Relaxed crystal structures

BiNbSe2 (P-6m2), relaxed in r2SCAN+rVV10:
{"group": "P-6m2", "cell": {"a": 3.437, "c": 8.952}, "sites": [["Bi", "1e", "2/3", "1/3", 0], ["Nb", "1d", "1/3", "2/3", 0.5], ["Se", "2g", 0, 0, 0.3126]]}

BiO (R-3m), relaxed in r2SCAN+rVV10:
{"group": "R-3m", "cell": {"a": 3.586, "c": 21.296}, "sites": [["Bi", "3a", 0, 0, 0], ["Bi", "3b", 0, 0, 0.5], ["O", "6c", 0, 0, 0.1108]]}

BiO (R-3m), relaxed in LDA:
{"group": "R-3m", "cell": {"a": 3.553, "c": 21.133}, "sites": [["Bi", "3a", 0, 0, 0], ["Bi", "3b", 0, 0, 0.5], ["O", "6c", 0, 0, 0.1105]]}

BaPdBi2 (P4/nmm), relaxed in r2SCAN+rVV10:
{"group": "P4/nmm", "origin": 2, "cell": {"a": 4.736, "c": 11.158}, "sites": [["Bi", "2a", 0.75, 0.25, 0], ["Pd", "2b", 0.75, 0.25, 0.5], ["Ba", "2c", 0.25, 0.25, 0.2499], ["Bi", "2c", 0.25, 0.25, 0.6226]]}

BaPdBi2 (Cmcm), relaxed in r2SCAN+rVV10:
{"group": "Cmcm", "cell": {"a": 5.007, "b": 19.077, "c": 5.114}, "sites": [["Ba", "4c", 0, 0.1073, 0.25], ["Pd", "4c", 0, 0.3127, 0.25], ["Bi", "4c", 0, 0.4552, 0.25], ["Bi", "4c", 0, 0.7483, 0.25]]}

BiNbS2 (P-6m2), relaxed in r2SCAN+rVV10:
{"group": "P-6m2", "cell": {"a": 3.388, "c": 8.712}, "sites": [["Bi", "1a", 0, 0, 0], ["Nb", "1d", "1/3", "2/3", 0.5], ["S", "2g", 0, 0, 0.3245]]}
